Relaxed crystal structures

RbBrF6 (R-3), relaxed in r2SCAN:
{"group": "R-3", "cell": {"a": 7.638, "c": 7.581}, "sites": [["Br", "3a", 0, 0, 0], ["Rb", "3b", 0, 0, 0.5], ["F", "18f", 0.162, 0.2216, 0.1466]]}

Rb2LiYBr6 (I4/m), relaxed in r2SCAN:
{"group": "I4/m", "cell": {"a": 7.615, "c": 11.273}, "sites": [["Y", "2a", 0, 0, 0], ["Li", "2b", 0, 0, 0.5], ["Rb", "4d", 0, 0.5, 0.25], ["Br", "4e", 0, 0, 0.248], ["Br", "8h", 0.2017, 0.3048, 0]]}

RbAlBr4 (I41/a), relaxed in r2SCAN:
{"group": "I4_1/a", "origin": 2, "cell": {"a": 7.152, "c": 17.12}, "sites": [["Al", "4a", 0, 0.25, 0.125], ["Rb", "4b", 0, 0.25, 0.625], ["Br", "16f", 0.1234, 0.0126, 0.2012]]}

Rb2(N3)Br (R-3m), relaxed in r2SCAN:
{"group": "R-3m", "cell": {"a": 4.655, "c": 28.606}, "sites": [["Br", "3a", 0, 0, 0], ["N", "3b", 0, 0, 0.5], ["N", "6c", 0, 0, 0.4588], ["Rb", "6c", 0, 0, 0.2596]]}

RbCa(N3)2Br (Cmmm), relaxed in r2SCAN:
{"group": "Cmmm", "cell": {"a": 6.944, "b": 11.35, "c": 5.662}, "sites": [["Rb", "2a", 0, 0, 0], ["Ca", "2c", 0.5, 0, 0.5], ["N", "4f", 0.25, 0.25, 0.5], ["N", "8q", 0.2488, 0.3532, 0.5], ["Br", "2b", 0.5, 0, 0]]}

RbSO3Br (P-3m1), relaxed in r2SCAN:
{"group": "P-3m1", "cell": {"a": 6.064, "c": 11.149}, "sites": [["Rb", "2d", "1/3", "2/3", 0.1402], ["S", "2d", "1/3", "2/3", 0.8268], ["Br", "2d", "1/3", "2/3", 0.6233], ["O", "6i", 0.1993, 0.8007, 0.8587]]}

Rb3(CN)2Br (P-3m1), relaxed in r2SCAN:
{"group": "P-3m1", "cell": {"a": 4.664, "c": 12.958}, "sites": [["Br", "1a", 0, 0, 0], ["Rb", "1b", 0, 0, 0.5], ["Rb", "2d", "1/3", "2/3", 0.1622], ["C", "2d", "1/3", "2/3", 0.7046], ["N", "2d", "1/3", "2/3", 0.6144]]}

Rb3(CN)(N3)Br (P1), relaxed in r2SCAN:
{"group": "P1", "cell": {"a": 6.098, "b": 6.186, "c": 7.111, "alpha": 92.58, "beta": 95.46, "gamma": 54.14}, "sites": [["Br", "1a", 0, 0, 0], ["Rb", "1a", 0.9732, 0.9423, 0.5038], ["Rb", "1a", 0.6491, 0.6545, 0.8242], ["Rb", "1a", 0.3296, 0.3022, 0.1515], ["N", "1a", 0.6555, 0.614, 0.3283], ["N", "1a", 0.7459, 0.6973, 0.2413], ["N", "1a", 0.5649, 0.5307, 0.4154], ["C", "1a", 0.2252, 0.3307, 0.6679], ["N", "1a", 0.3743, 0.1481, 0.5764]]}

Rb2(N3)Br (I4/mmm), relaxed in r2SCAN:
{"group": "I4/mmm", "cell": {"a": 5.515, "c": 9.724}, "sites": [["Br", "2a", 0, 0, 0], ["N", "2b", 0, 0, 0.5], ["N", "4e", 0, 0, 0.3792], ["Rb", "4d", 0, 0.5, 0.25]]}

Rb2(N3)Br (I4/mmm), relaxed in PBEsol:
{"group": "I4/mmm", "cell": {"a": 5.466, "c": 9.65}, "sites": [["Br", "2a", 0, 0, 0], ["N", "2b", 0, 0, 0.5], ["N", "4e", 0, 0, 0.3777], ["Rb", "4d", 0, 0.5, 0.25]]}

CsRb(N3)Br (P4/nmm), relaxed in r2SCAN:
{"group": "P4/nmm", "origin": 2, "cell": {"a": 5.682, "c": 9.913}, "sites": [["Rb", "2a", 0.75, 0.25, 0], ["Cs", "2b", 0.75, 0.25, 0.5], ["N", "2c", 0.25, 0.25, 0.1212], ["N", "2c", 0.25, 0.25, 0.2399], ["N", "2c", 0.25, 0.25, 0.3584], ["Br", "2c", 0.25, 0.25, 0.7556]]}

Rb2(N3)Br (I4/mcm), relaxed in r2SCAN:
{"group": "I4/mcm", "cell": {"a": 6.093, "c": 15.574}, "sites": [["Rb", "8f", 0, 0, 0.1252], ["Br", "4b", 0, 0.5, 0.25], ["N", "4d", 0, 0.5, 0], ["N", "8h", 0.1365, 0.6365, 0]]}

Rb2(N3)Br (Pmc21), relaxed in r2SCAN:
{"group": "Pmc2_1", "cell": {"a": 3.987, "b": 12.033, "c": 6.126}, "sites": [["N", "2a", 0, 0.1262, 0.5], ["N", "2a", 0, 0.1939, 0.3614], ["N", "2a", 0, 0.0583, 0.6383], ["Br", "2a", 0, 0.3737, 0.8822], ["Rb", "2b", 0.5, 0.1331, 0.992], ["Rb", "2b", 0.5, 0.387, 0.396]]}
